Relaxed structures: amorphous SiO2/HfO2 with an oxide layer of 50% Pr and 50% Sc

Each slab has the added oxide between SiO2 below and HfO2 above. Learned potentials melted, quenched and relaxed it. DFT then relaxed only its middle, for up to 12 steps.

A slab (Hf24O108Pr4Sc4Si24), relaxed in r2SCAN:
164
Lattice="10.5 0 0 0 10.5 0 0 0 29" pbc="T T F"
O 1.267 0.123 5.212
O 0.49 7.967 5.317
O 6.557 0.323 5.407
O 2.345 2.781 5.384
O 3.813 0.568 5.524
O 9.202 10.196 5.453
O 9.549 5.747 5.705
Si 2.338 1.19 5.842
O 5.148 8.707 5.813
Si 0.176 9.542 5.784
O 1.743 5.409 5.87
O 7.135 4.186 6.03
O 4.388 4.452 6.097
Si 0.481 6.482 6.103
O 7.004 6.656 6.126
Si 5.132 10.328 6.069
Si 2.765 4.144 6.239
Si 7.849 10.387 6.338
Si 8.097 5.47 6.406
Si 6.256 7.944 6.744
Si 5.749 4.013 6.921
O 7.51 8.94 7.008
O 1.971 1.234 7.425
O 0.181 9.492 7.399
O 5.652 2.505 7.475
O 7.8 0.941 7.599
O 5.297 0.058 7.695
O 0.517 6.892 7.676
O 2.685 3.723 7.81
O 8.501 5.274 7.981
O 5.387 7.601 8.075
Si 6.307 1.23 8.246
O 5.978 4.854 8.311
Si 0.326 8.301 8.467
Si 2.272 2.344 8.555
Si 7.329 5.158 9.168
O 9.339 8.172 9.156
O 3.417 1.608 9.438
Si 5.853 7.63 9.633
O 1.281 2.978 9.719
O 6.689 1.133 9.813
O 7.031 6.561 9.894
O 0.951 8.752 9.89
O 6.445 9.045 10.183
O 7.462 4.061 10.382
O 4.501 7.216 10.387
Si 9.84 8.749 10.646
O 8.925 10.221 10.633
Si 7.307 10.332 10.612
O 2.815 5.102 10.65
Si 3.298 1.203 10.996
Si 1.935 3.779 11.012
Si 3.44 6.466 11.322
O 2.4 10.432 11.291
O 4.736 0.729 11.479
O 2.321 7.567 11.684
O 9.163 7.732 11.661
O 2.799 2.578 11.75
Si 7.356 3.651 11.976
O 0.801 4.285 12.03
Si 1.956 9.102 12.127
O 7.101 0.212 12.231
O 0.353 9.42 12.234
O 8.657 2.844 12.4
O 6.098 2.697 12.545
Si 5.764 1.093 12.622
O 4.247 5.956 12.635
O 6.864 5.08 12.747
Pr 9.643 0.854 13.103
Si 5.588 5.828 13.537
Si 0.513 4.113 13.622
Pr 8.614 6.979 13.6
O 2.612 9.176 13.614
O 0.59 2.516 13.982
O 6.128 7.278 14.02
O 5.238 0.716 14.073
O 9.679 4.917 14.069
O 1.571 4.885 14.613
O 5.082 4.877 14.755
O 0.291 7.464 14.848
O 0.398 0.053 14.996
Hf 1.507 8.881 15.299
Pr 5.789 2.578 15.439
Sc 1.683 1.588 15.524
Pr 5.123 9.083 15.451
Sc 3.266 5.202 15.593
O 7.808 3.352 15.795
Sc 10.37 5.768 15.836
O 8.568 6.817 15.884
O 3.096 7.331 15.963
O 6.952 10.441 15.983
O 2.899 10.492 15.965
O 3.201 3.104 16.061
O 6.341 8.211 17.436
O 1.292 1.8 17.542
O 9.34 5.111 17.527
O 1.364 5.452 17.46
O 1.26 8.692 17.531
O 9.045 1.621 17.633
O 6.428 2.033 17.62
O 3.847 5.208 17.637
Hf 7.834 0.032 17.725
Hf 8.034 3.497 17.731
O 6.724 5.206 17.708
Hf 7.997 6.918 17.742
O 8.925 8.849 17.731
Hf 2.757 7.083 18.042
Sc 2.532 10.452 17.974
Hf 2.837 3.317 18.096
O 3.869 8.992 18.131
O 3.772 1.458 18.382
Hf 10.449 1.675 19.196
Hf 0.12 5.215 19.168
Hf 5.402 5.24 19.195
Hf 5.478 8.517 19.218
Hf 10.429 8.777 19.188
Hf 5.458 1.911 19.316
O 9.467 6.935 19.268
O 9.499 3.463 19.364
O 6.441 10.449 19.418
O 9.36 0 19.545
O 4.266 3.577 19.504
O 4.228 6.907 19.455
O 1.511 3.542 19.622
O 6.781 3.502 19.694
O 1.481 6.999 19.654
O 6.774 6.961 19.689
O 1.417 10.465 19.663
O 0.336 1.731 21.335
O 5.582 1.736 21.34
O 0.327 5.234 21.339
O 5.579 5.23 21.325
O 0.329 8.725 21.34
O 5.582 8.726 21.334
O 2.86 1.729 21.534
O 8.109 1.733 21.528
O 2.853 5.23 21.527
O 8.107 5.233 21.538
O 2.857 8.728 21.528
O 8.108 8.734 21.541
Hf 1.744 3.479 21.818
Hf 6.992 3.483 21.819
Hf 1.739 6.98 21.822
Hf 6.995 6.982 21.819
Hf 1.745 10.479 21.82
Hf 6.996 10.483 21.824
Hf 4.328 1.73 22.923
Hf 9.579 1.732 22.917
Hf 4.33 5.229 22.91
Hf 9.578 5.231 22.926
Hf 4.328 8.727 22.916
Hf 9.58 8.731 22.927
O 0.372 3.483 23.29
O 3.181 3.481 23.344
O 5.622 3.486 23.291
O 8.431 3.48 23.347
O 0.372 6.982 23.3
O 3.181 6.98 23.343
O 5.621 6.976 23.286
O 0.373 10.482 23.29
O 3.182 10.478 23.347
O 5.621 10.479 23.291
O 8.43 6.983 23.352
O 8.433 10.488 23.352

A slab (Hf24O108Pr4Sc4Si24), relaxed in r2SCAN:
164
Lattice="10.5 0 0 0 10.5 0 0 0 29" pbc="T T F"
O 7.506 3.908 5.083
O 5.923 6.235 5.273
O 10.264 2.8 5.361
Si 6.281 4.722 5.845
Si 8.931 3.667 5.87
O 4.933 3.802 5.917
O 3.517 6.931 5.902
O 5.306 8.948 5.915
O 1.143 0.468 5.991
O 2.437 2.69 5.997
Si 5.055 7.336 6.139
O 4.754 1.205 6.209
O 9.44 5.187 6.179
Si 0.943 2.064 6.276
O 1.452 8.335 6.397
Si 3.985 2.627 6.546
O 1.377 5.684 6.722
Si 2.263 7.018 6.905
Si 4.836 10.209 6.873
Si 1.723 9.815 6.976
O 8.547 2.899 7.252
O 6.855 5.044 7.334
O 3.308 9.922 7.301
Si 10.419 5.594 7.401
O 5.298 7.05 7.726
O 0.447 2.175 7.846
O 3.798 2.827 8.15
O 10.167 6.987 8.177
O 5.816 10.239 8.179
Si 6.586 6.3 8.318
Si 9.658 3 8.431
O 7.691 7.498 8.383
O 1.031 9.946 8.398
O 2.628 7.058 8.486
O 10.247 4.505 8.583
Si 9.039 7.465 9.231
Si 5.829 0.401 9.663
O 6.836 1.693 9.663
Si 3.502 2.375 9.666
O 6.357 5.752 9.777
O 9.537 8.88 9.787
O 1.974 2.025 9.889
O 9.267 2.53 9.938
Si 0.564 9.456 9.873
O 4.401 1.075 10.066
Si 2.808 7.344 10.07
O 8.807 6.462 10.513
O 4.172 8.089 10.469
O 1.464 8.205 10.485
Si 7.75 2.594 10.649
O 3.825 3.609 10.692
O 6.194 9.722 10.701
O 0.514 0.041 11.025
O 2.661 6.007 10.972
O 7.385 4.092 11.053
Si 7.322 5.842 11.152
Hf 0.883 1.932 11.506
Si 5.448 8.458 11.457
Si 2.848 4.539 11.636
O 6.446 7.205 11.68
O 1.298 3.996 11.852
O 7.818 1.742 12.004
O 8.076 5.727 12.724
Pr 10.236 6.842 12.697
O 2.278 1.622 12.818
O 4.932 9.023 12.862
O 3.541 4.466 13.089
O 10.111 1.52 13.258
Si 8.526 1.909 13.468
Pr 4.963 2.501 13.649
O 8.734 3.478 13.845
O 9.497 8.6 13.788
Sc 1.326 0.183 14.125
Si 7.839 4.823 14.105
O 2.709 9.342 14.193
O 6.292 4.398 14.303
O 7.379 1.241 14.389
Pr 1.648 3.57 14.4
O 0.712 5.769 14.426
Si 4.307 9.109 14.391
O 4.955 0.076 14.998
O 4.681 7.804 15.246
O 8.526 5.66 15.276
Si 9.376 9.036 15.348
O 3.867 3.132 15.449
O 1.821 1.485 15.454
O 10.26 10.406 15.468
Pr 4.809 5.522 15.997
O 7.91 9.356 16.035
Hf 6.583 0.488 16.237
O 0.223 3.634 16.332
Hf 10.351 5.897 16.284
O 10.101 7.909 16.278
Sc 10.044 1.573 16.728
O 7.877 2.016 16.835
Hf 3.14 1.616 17.04
O 1.515 5.647 17.536
O 2.881 10.073 17.507
O 5.208 1.43 17.578
O 6.23 4.798 17.732
O 1.174 1.399 17.908
O 9.252 5.211 17.926
O 4.392 6.713 17.901
O 6.128 9.659 17.921
O 9.475 10.477 17.979
O 2.857 3.275 18.061
Hf 7.787 3.6 18.248
Hf 0.967 3.742 18.283
Sc 8.115 8.919 18.285
Hf 0.905 9.636 18.378
Hf 4.114 8.752 18.501
O 9.697 2.745 18.699
O 9.93 8.012 18.918
O 2.158 8.093 18.891
O 7.417 7.269 19.168
Hf 5.976 0.69 19.488
Hf 5.754 6.019 19.481
Hf 2.648 6.23 19.523
O 7.303 2.197 19.565
Hf 9.21 6.321 19.611
Sc 9.259 1.053 19.731
O 0.754 5.077 19.938
O 4.125 4.89 20.008
O 7.637 4.866 20.008
O 7.679 10.122 19.971
O 4.328 10.159 19.954
O 4.329 7.487 20.103
O 0.532 10.317 20.092
O 2.407 0.859 21.691
O 5.908 0.863 21.691
O 9.408 0.858 21.692
O 2.406 6.106 21.675
O 5.904 6.11 21.675
O 9.41 6.107 21.678
O 2.407 3.577 21.876
O 5.909 3.581 21.878
O 9.411 3.577 21.874
O 2.406 8.832 21.883
O 5.909 8.835 21.886
O 9.406 8.831 21.882
Hf 0.659 4.694 22.157
Hf 4.157 4.693 22.157
Hf 7.661 4.693 22.155
Hf 0.657 9.946 22.174
Hf 4.157 9.945 22.173
Hf 7.659 9.947 22.176
Hf 2.408 2.109 23.274
Hf 5.909 2.111 23.273
Hf 9.41 2.111 23.273
Hf 2.406 7.352 23.264
Hf 5.907 7.353 23.264
Hf 9.407 7.355 23.266
O 0.661 0.812 23.65
O 4.159 0.811 23.649
O 0.66 6.057 23.634
O 4.156 6.056 23.632
O 7.656 6.059 23.628
O 7.659 0.814 23.65
O 0.658 3.256 23.692
O 4.157 3.254 23.69
O 7.661 3.256 23.688
O 0.655 8.499 23.696
O 4.155 8.497 23.694
O 7.658 8.499 23.697

A slab (Hf24O108Pr4Sc4Si24), relaxed in r2SCAN:
164
Lattice="10.5 0 0 0 10.5 0 0 0 29" pbc="T T F"
O 0.204 5.249 5.186
O 2.096 7.242 5.32
O 9.776 2.42 5.441
O 10 7.893 5.542
O 7.37 8.236 5.525
O 7.091 1.838 5.587
O 4.869 7.239 5.656
O 8.949 10.359 5.651
Si 0.604 6.722 5.807
Si 10.411 3.842 6.023
Si 8.625 1.405 6.073
Si 8.78 8.806 6.123
O 4.255 3.054 6.191
Si 3.409 7.758 6.165
O 3.461 9.398 6.189
Si 6.324 7.329 6.377
Si 5.748 2.313 6.474
O 1.421 3.504 6.606
O 7.015 5.874 6.567
O 9.135 4.276 6.936
O 5.224 0.851 6.996
Si 2.862 2.906 7.113
Si 3.783 0.12 7.22
O 2.651 1.291 7.183
O 6.499 3.457 7.346
Si 7.624 4.631 7.39
O 0.657 6.54 7.424
O 3.221 7.095 7.643
O 8.755 1.414 7.716
O 6.136 8.044 7.841
O 8.639 8.682 7.772
Si 1.826 6.92 8.466
O 3.176 3.6 8.571
Si 7.291 8.768 8.731
O 3.758 9.966 8.681
O 7.843 4.937 8.954
O 7.026 10.352 8.979
Si 7.995 1.164 9.172
O 1.723 5.634 9.439
O 1.786 8.264 9.361
O 7.053 2.434 9.591
O 4.268 7.518 9.812
Si 3.287 8.846 9.76
Si 2.615 4.384 9.927
O 5.666 4.915 9.883
Si 7.05 4.01 10.014
O 7.368 7.942 10.108
O 9.07 0.938 10.349
Si 4.84 6.165 10.484
O 1.78 3.437 10.898
O 3.59 5.223 11.009
O 3.143 9.473 11.218
O 0.996 1.045 11.339
O 10.091 9.216 11.341
Si 10.043 0.306 11.512
O 7.722 4.035 11.456
Si 7.088 7.651 11.689
O 5.609 6.825 11.76
Si 1.863 2.226 11.982
O 3.402 1.81 12.203
O 8.111 6.481 12.178
Pr 0.379 7.57 12.562
O 7.073 8.902 12.61
O 6.013 1.477 12.794
Si 7.677 4.971 12.786
Si 3.056 9.154 12.83
O 9.608 0.677 13.044
O 3.047 7.522 12.951
Si 4.522 1.234 13.245
O 6.162 4.85 13.373
Sc 4.249 5.901 13.369
O 4.23 10.088 13.445
O 1.273 2.684 13.451
O 1.604 9.529 13.472
O 8.854 4.638 13.801
Pr 7.522 0.163 13.928
O 3.241 4.328 14.25
O 9.85 7.395 14.464
Si 1.842 3.643 14.725
O 4.332 1.79 14.771
Pr 0.557 0.515 14.988
O 0.799 4.805 15.127
O 4.826 6.377 15.107
Hf 9.523 5.752 15.402
Pr 5.524 3.995 15.513
O 6.401 9.502 15.741
O 9.082 10.325 15.816
O 1.835 2.484 15.907
O 6.769 2.032 16.016
O 7.603 5.38 16.065
Sc 5.005 0.475 16.164
Sc 5.218 7.897 16.192
O 3.686 9.318 16.171
Sc 7.918 9.709 17.304
O 9.525 6.542 17.364
O 1.191 0.343 17.642
O 3.654 4.075 17.592
O 3.716 0.848 17.709
O 3.973 7.311 17.749
O 6.235 4.098 17.842
O 1.437 7.544 17.779
O 6.634 7.546 17.784
O 6.263 0.438 17.897
Hf 7.366 2.298 17.908
O 1.187 4.189 17.946
Hf 2.611 9.227 17.857
Hf 2.312 2.396 17.991
Hf 7.708 5.712 18.067
O 8.778 3.761 18.213
Hf 2.543 5.796 18.198
O 8.833 1.018 18.297
O 9.246 9.081 18.773
Hf 10.339 7.46 19.148
Hf 10.406 0.289 19.261
Hf 4.967 0.535 19.416
Hf 4.905 4.034 19.384
Hf 10.31 4.218 19.38
Hf 5.258 7.582 19.38
O 3.853 9.289 19.388
O 0.835 2.228 19.616
O 3.689 2.39 19.605
O 3.818 5.733 19.695
O 9.097 5.88 19.685
O 6.333 2.287 19.762
O 1.171 5.84 19.795
O 6.368 5.792 19.788
O 1.122 9.21 19.792
O 6.29 9.291 19.899
O 5.191 0.524 21.468
O 10.442 0.525 21.467
O 5.191 4.024 21.47
O 10.441 4.023 21.465
O 5.191 7.523 21.466
O 10.44 7.529 21.466
O 2.47 0.528 21.661
O 7.72 0.521 21.667
O 2.47 4.027 21.663
O 7.718 4.02 21.663
O 2.469 7.529 21.659
O 7.719 7.525 21.665
Hf 1.355 2.277 21.95
Hf 1.355 5.779 21.947
Hf 1.352 9.278 21.948
Hf 6.604 2.271 21.953
Hf 6.605 5.772 21.952
Hf 6.604 9.274 21.953
Hf 3.939 7.526 23.05
Hf 3.939 0.525 23.053
Hf 9.192 0.523 23.055
Hf 3.941 4.026 23.055
Hf 9.192 4.022 23.05
Hf 9.191 7.526 23.053
O 5.236 2.273 23.427
O 10.487 2.277 23.423
O 5.237 5.777 23.426
O 10.488 5.778 23.42
O 5.23 9.274 23.42
O 10.483 9.278 23.422
O 2.794 2.277 23.479
O 8.045 2.274 23.48
O 2.795 5.778 23.474
O 8.047 5.772 23.475
O 2.788 9.277 23.477
O 8.04 9.274 23.485

A slab (Hf24O108Pr4Sc4Si24), relaxed in r2SCAN:
164
Lattice="10.5 0 0 0 10.5 0 0 0 29" pbc="T T F"
O 7.592 0.254 5.225
O 5.003 0.852 5.215
O 8.409 8.034 5.23
O 2.281 0.068 5.501
O 10.147 10.115 5.451
O 7.334 5.437 5.602
O 4.732 4.597 5.665
O 6.743 2.852 5.77
Si 8.635 9.6 5.752
Si 6.46 1.243 5.885
O 2.041 4.934 5.938
Si 3.574 0.929 6.013
O 3.147 2.494 5.968
O 9.927 5.965 6.035
Si 8.407 6.592 6.06
Si 6.264 4.363 6.22
Si 3.355 4.049 6.353
Si 0.918 10.482 6.399
Si 0.693 5.272 6.806
O 0.814 1.424 7.122
O 8.428 9.501 7.362
O 3.861 0.274 7.489
O 6.341 0.931 7.478
O 0.218 3.897 7.471
O 7.872 6.981 7.553
O 0.94 9.397 7.603
O 5.873 8.886 7.668
O 6.105 4.55 7.852
O 3.555 4.084 7.979
O 1.153 6.205 8.034
Si 7.405 8.448 8.057
Si 5.293 10.36 8.13
Si 0.314 2.493 8.212
O 9.287 2.164 8.605
Si 4.897 4.13 8.892
Si 0.316 9.458 9.115
O 1.332 2.421 9.525
O 5.198 2.631 9.466
Si 1.236 6.742 9.54
O 9.424 10.224 9.454
O 7.464 8.416 9.641
O 5.319 0.104 9.74
O 0.17 7.961 9.664
Si 8.97 1.211 9.906
O 2.683 7.276 9.998
O 1.385 10.308 9.991
O 4.651 5.023 10.172
O 7.479 1.436 10.419
Si 5.842 1.502 10.435
O 0.765 5.575 10.569
Si 1.133 1.25 10.663
O 5.13 7.755 10.77
Si 6.713 7.929 10.972
O 10.075 1.496 11.123
Si 3.625 7.556 11.314
O 7.42 6.672 11.637
O 2.201 1.206 11.895
O 5.335 1.877 11.926
Pr 3.711 3.939 11.878
O 3.197 9.063 11.855
O 6.965 9.219 12.003
Si 0.422 5.43 12.136
O 9.491 4.706 12.414
O 3.429 6.384 12.428
Si 2.67 10.3 12.722
O 1.448 4.337 12.829
O 0.541 6.78 13.05
Sc 7.983 5.787 13.278
Si 7.143 8.792 13.53
O 6.366 4.627 13.565
O 1.5 9.775 13.727
O 3.773 0.346 13.793
O 5.94 7.742 13.93
O 8.464 7.925 13.943
Sc 10.249 3.583 14.112
O 3.994 3.855 14.202
Sc 0.014 8.454 14.176
Pr 5.765 1.569 14.266
O 7.031 10.075 14.514
Pr 2.33 5.936 14.679
O 9.531 1.926 14.845
Si 5.357 4.508 14.807
O 8.917 4.941 14.986
O 3.56 8.2 15.141
Si 5.034 7.571 15.251
O 4.832 5.946 15.443
O 0.85 4.38 15.608
Hf 2.98 10.199 15.644
O 0.915 7.629 15.733
O 9.7 9.547 15.748
O 5.939 3.51 15.934
O 1.535 0.93 16.018
O 4.706 0.65 16.156
Sc 7.718 9.182 16.32
Hf 10.099 0.979 16.476
O 5.785 8.162 16.546
Hf 9.713 4.819 16.797
O 8.548 7.73 17.417
Hf 0.002 8.231 17.441
O 8.226 0.17 17.476
O 9.718 2.874 17.534
O 7.911 5.154 17.665
O 3.211 9.791 17.77
O 3.961 2.759 17.95
O 3.22 6.641 17.854
O 0.136 6.229 17.995
O 0.391 10.145 18.048
Hf 4.755 0.861 18.188
Pr 5.953 4.027 18.274
Hf 4.72 7.886 18.447
O 5.855 9.634 18.772
O 6.397 1.721 18.868
O 6.091 6.539 19.017
O 1.14 4.301 19.22
Hf 8.078 6.564 19.196
Hf 1.963 6.275 19.324
O 1.101 8.144 19.279
Hf 1.918 10.044 19.396
Hf 7.639 10.399 19.396
O 1.111 1.669 19.468
Hf 2.683 3.013 19.454
Hf 10.028 2.984 19.507
O 3.552 1.069 19.877
O 3.584 4.81 19.913
O 8.557 8.486 19.857
O 8.931 1.348 19.973
O 8.963 4.78 19.953
O 3.551 8.339 19.964
O 2.287 3.064 21.559
O 7.536 3.067 21.57
O 2.284 6.568 21.563
O 7.532 6.569 21.576
O 2.283 10.059 21.559
O 7.53 10.062 21.572
O 4.816 3.063 21.76
O 10.063 3.065 21.764
O 4.814 6.563 21.757
O 10.06 6.565 21.764
O 4.812 10.06 21.765
O 10.059 10.06 21.768
Hf 3.702 1.311 22.042
Hf 3.7 4.812 22.042
Hf 3.697 8.311 22.045
Hf 8.951 1.312 22.054
Hf 8.948 4.813 22.057
Hf 8.944 8.313 22.058
Hf 1.04 3.061 23.147
Hf 1.035 6.561 23.15
Hf 1.039 10.059 23.149
Hf 6.285 3.061 23.154
Hf 6.28 6.562 23.157
Hf 6.284 10.06 23.157
O 2.333 1.309 23.513
O 7.58 1.314 23.525
O 2.334 4.808 23.516
O 7.58 4.809 23.531
O 2.334 8.314 23.523
O 7.58 8.317 23.537
O 5.138 1.313 23.576
O 10.393 1.313 23.576
O 5.137 4.815 23.573
O 10.393 4.815 23.578
O 5.137 8.309 23.576
O 10.391 8.309 23.581

A slab (Hf24O108Pr4Sc4Si24), relaxed in r2SCAN:
164
Lattice="10.5 0 0 0 10.5 0 0 0 29" pbc="T T F"
O 1.678 7.81 5.194
O 2.26 10.498 5.426
O 1.025 2.388 5.636
O 1.518 5.007 5.691
O 9.948 6.637 5.659
O 4.038 8.484 5.846
O 7.526 5.428 5.965
Si 1.042 6.544 5.975
Si 2.509 8.99 5.952
Si 2.102 1.363 6.301
O 3.497 2.172 6.291
O 5.216 6.1 6.326
O 5.747 3.474 6.366
Si 0.705 3.779 6.411
O 9.637 4.157 6.384
O 5.687 0.768 6.451
Si 9.001 5.64 6.513
Si 6.244 4.941 6.812
Si 4.978 2.168 6.906
Si 4.938 7.596 6.854
O 6.199 8.6 7.126
O 2.074 9.091 7.504
O 1.365 6.654 7.574
Si 6.011 10.142 7.593
O 1.629 1.094 7.85
O 0.963 3.523 8.013
O 8.922 6.267 8.005
O 4.189 7.248 8.222
O 7.383 0.137 8.26
O 9.574 1.588 8.309
O 6.573 4.87 8.419
O 4.911 2.234 8.549
Si 1.471 7.997 8.499
O 4.709 10.22 8.618
Si 0.591 2.062 8.653
O 10.448 8.305 8.926
Si 8.236 1.189 9.128
Si 9.312 7.182 9.305
O 7.557 2.607 9.521
Si 4.604 1.01 9.623
Si 3.834 7.03 9.736
Si 6.756 4.002 9.81
O 2.366 7.792 9.866
O 8.054 8.092 9.97
O 3.575 5.472 10.056
O 0.85 2.179 10.23
O 8.66 0.301 10.436
O 3.181 1.129 10.355
O 5.351 3.552 10.518
O 9.923 6.431 10.62
O 5.672 0.719 10.809
O 7.379 5.099 10.785
O 4.907 7.622 10.761
Si 8.412 9.342 11.054
Si 2.16 2.086 11.179
Si 4.16 4.418 11.156
O 2.906 3.48 11.524
Sc 6.633 6.705 11.616
O 9.725 8.789 11.836
O 7.088 9.387 12.042
Si 9.811 7.135 12.114
Si 5.885 0.065 12.287
O 4.805 5.306 12.334
O 1.65 1.485 12.562
O 8.374 6.842 12.801
Pr 3.465 7.829 12.795
O 0.607 6.772 13.02
O 4.621 9.855 12.989
O 6.48 1.214 13.243
O 5.747 7.112 13.392
Si 5.091 5.692 14.127
Si 1.677 1.829 14.162
O 3.523 6.102 14.413
O 0.892 3.22 14.543
O 5.178 4.117 14.59
O 3.168 1.991 14.746
O 2.257 8.518 14.651
O 1.145 0.467 14.842
Si 7.044 1.365 14.779
Pr 7.436 8.167 14.833
O 8.076 0.087 14.928
O 7.747 2.86 14.92
Hf 0.895 7.206 14.992
O 9.83 8.329 15.3
Sc 9.603 3.531 15.47
O 6.048 6.098 15.542
Pr 3.718 10.261 15.543
Sc 10.005 10.357 15.672
Pr 3.071 4.098 15.845
O 5.388 8.667 15.804
O 5.848 1.301 15.871
Sc 6.479 4.104 16.193
O 9.165 5.259 16.326
O 9.739 1.816 16.383
O 1.553 5.946 16.379
Hf 5.348 7.264 17.232
O 4.862 3.41 17.289
O 7.425 7.907 17.364
O 3.419 8.282 17.513
O 3.901 5.751 17.679
O 10.214 10.149 17.666
O 3.914 0.448 17.769
O 6.884 5.429 17.801
O 7.226 0.193 17.925
O 7.451 2.787 17.912
Hf 8.78 6.473 17.985
O 0.159 7.375 18.047
Hf 8.946 1.315 18.132
Hf 5.608 1.534 18.061
Hf 2.121 6.806 18.216
O 2.38 3.209 18.438
O 9.952 2.719 19.082
O 5.397 8.247 19.081
Hf 3.991 4.298 19.169
Hf 3.716 9.538 19.21
Hf 0.014 9.071 19.342
Hf 7.158 9.236 19.305
Hf 7.094 4.21 19.397
O 1.97 8.45 19.535
O 5.439 2.855 19.631
O 8.781 8.048 19.553
O 8.79 5.342 19.672
O 5.495 0.167 19.811
O 1.852 0.7 19.849
Hf 1.156 2.64 19.831
O 2.241 5.5 19.769
O 9.013 0.129 19.86
O 5.529 5.437 19.903
O 0.261 4.208 21.47
O 3.759 4.207 21.467
O 7.261 4.207 21.468
O 0.261 9.462 21.455
O 3.76 9.457 21.456
O 7.258 9.459 21.457
O 0.26 1.488 21.652
O 3.76 1.483 21.651
O 7.26 1.483 21.654
O 0.261 6.734 21.65
O 3.76 6.731 21.662
O 7.261 6.731 21.66
Hf 2.009 0.368 21.938
Hf 5.509 0.367 21.936
Hf 9.01 0.37 21.937
Hf 2.009 5.616 21.951
Hf 5.51 5.617 21.952
Hf 9.011 5.616 21.952
Hf 3.76 2.949 23.046
Hf 7.26 2.949 23.049
Hf 0.261 8.204 23.037
Hf 3.76 8.205 23.043
Hf 7.261 8.206 23.043
Hf 0.26 2.95 23.05
O 2.011 4.242 23.423
O 5.509 4.242 23.421
O 9.009 4.242 23.425
O 2.009 9.495 23.409
O 5.508 9.496 23.41
O 9.007 9.495 23.406
O 2.01 1.8 23.469
O 5.508 1.8 23.467
O 9.01 1.8 23.471
O 2.006 7.055 23.472
O 5.511 7.055 23.475
O 9.014 7.056 23.472

A slab (Hf24O108Pr4Sc4Si24), relaxed in r2SCAN:
164
Lattice="10.5 0 0 0 10.5 0 0 0 29" pbc="T T F"
O 5.72 2.302 5.233
O 0.426 2.668 5.168
O 3.056 2.138 5.29
O 8.345 2.953 5.32
O 6.562 4.777 5.798
Si 6.883 3.196 5.928
Si 9.728 3.36 6.028
Si 4.426 1.811 6.081
Si 1.737 2.535 6.123
O 4.343 6.039 6.123
O 10.031 4.957 6.153
O 3.531 8.483 6.201
O 1.696 6.511 6.301
O 4.562 0.267 6.457
Si 3.181 6.99 6.703
Si 5.746 5.693 6.847
O 1.871 3.975 6.892
Si 0.891 5.282 6.993
O 1.403 1.349 7.2
O 6.633 6.939 7.335
Si 4.098 9.515 7.324
O 4.299 2.592 7.504
O 6.863 2.815 7.523
O 9.836 2.84 7.583
O 9.449 0.381 8.057
Si 0.095 1.511 8.155
O 5.412 4.876 8.209
O 5.341 8.984 8.213
Si 5.512 3.273 8.323
O 3.284 7.019 8.337
O 7.892 8.933 8.385
O 0.522 5.616 8.532
Si 6.588 8.017 8.539
O 2.936 9.624 8.475
Si 8.581 10.121 9.197
Si 2.866 8.239 9.361
O 0.61 1.69 9.671
O 5.654 2.675 9.807
O 1.327 8.239 9.783
O 7.513 0.645 9.92
O 6.343 7.473 10.05
Si 0.501 5.465 10.129
O 9.484 9.381 10.303
O 10.253 4.067 10.482
O 3.814 8.09 10.648
Si 6.528 1.655 10.719
O 10.069 6.681 10.7
Si 0.039 8.238 10.735
O 2.018 5.352 10.757
Si 0.434 2.666 10.938
Si 5.266 7.689 11.295
O 5.482 0.976 11.725
O 7.366 2.674 11.692
O 1.8 2.98 11.728
O 9.903 1.962 11.964
Si 2.37 4.471 12.137
O 0.42 8.662 12.217
O 5.676 8.979 12.184
O 5.239 6.448 12.295
Si 8.653 2.655 12.721
O 3.818 4.217 12.805
Si 5.415 10.383 12.925
Pr 6.086 4.447 13.145
O 8.719 4.179 13.196
O 1.587 5.302 13.277
O 3.923 0.084 13.619
Si 0.661 8.416 13.766
O 2.306 8.493 13.905
O 8.44 1.738 14.022
O 6.517 0.01 14.087
O 10.396 7.151 14.409
Pr 3.368 6.354 14.682
Si 3.303 9.54 14.736
O 0.04 9.624 14.653
O 0.976 2.425 14.82
O 5.671 2.85 14.803
Pr 10.492 4.579 14.801
Sc 10.104 1.099 15.003
O 4.482 8.521 15.181
O 5.747 5.648 15.344
O 7.63 7.588 15.274
Sc 6.963 1.598 15.604
Pr 3.421 2.397 15.611
Sc 6.401 9.202 15.681
O 2.476 10.434 15.822
Si 7.161 6.19 15.901
O 2.3 4.64 15.969
O 8.42 5.178 15.97
Sc 9.577 8.274 15.963
O 8.343 9.934 16.203
O 5.268 0.54 16.284
O 1.877 7.293 16.273
O 9.091 1.859 16.559
Hf 1.637 5.849 17.481
O 10.076 6.819 17.513
O 4.212 3.564 17.614
O 6.95 6.455 17.551
O 10.493 9.314 17.65
O 6.413 8.984 17.723
O 0.024 4.291 17.803
Hf 1.89 10.197 17.862
Hf 9.02 0.398 17.968
O 7.038 1.087 18.009
O 7.068 3.954 17.988
O 3.612 6.194 17.975
O 3.61 9.093 17.991
Hf 8.75 5.272 18.139
O 3.238 1.181 18.197
Hf 5.34 5.175 18.183
Hf 5.175 0.08 18.261
O 0.56 1.246 18.306
Hf 0.035 2.904 19.334
Hf 10.375 7.993 19.323
Hf 7.085 2.562 19.436
Hf 3.678 2.763 19.382
O 1.598 6.834 19.362
Hf 3.535 7.732 19.416
Hf 6.95 7.986 19.367
O 8.888 1.645 19.607
O 5.377 6.717 19.611
O 8.659 6.776 19.561
O 5.29 1.543 19.723
O 8.717 9.351 19.678
O 1.866 3.695 19.786
O 8.838 4.106 19.848
O 1.686 9.353 19.77
O 5.249 4.094 19.893
O 5.293 9.272 19.937
O 0.027 2.904 21.511
O 3.53 2.904 21.508
O 7.037 2.901 21.511
O 0.027 8.155 21.5
O 3.528 8.156 21.501
O 7.032 8.151 21.503
O 0.027 0.182 21.695
O 3.531 0.182 21.697
O 7.03 0.179 21.692
O 0.025 5.429 21.703
O 3.527 5.428 21.704
O 7.03 5.428 21.703
Hf 1.775 4.314 21.994
Hf 5.278 4.316 21.995
Hf 8.777 4.311 21.998
Hf 1.777 9.568 21.981
Hf 5.279 9.565 21.985
Hf 8.778 9.561 21.981
Hf 0.027 1.647 23.09
Hf 7.031 1.644 23.09
Hf 3.53 1.65 23.09
Hf 0.026 6.903 23.087
Hf 3.526 6.904 23.087
Hf 7.028 6.901 23.09
O 1.778 0.5 23.51
O 5.282 0.5 23.513
O 8.777 0.495 23.511
O 1.78 2.941 23.465
O 5.277 2.942 23.465
O 8.779 2.938 23.473
O 1.775 5.754 23.518
O 5.277 5.756 23.517
O 8.775 5.752 23.52
O 1.774 8.195 23.453
O 5.274 8.196 23.459
O 8.778 8.194 23.459
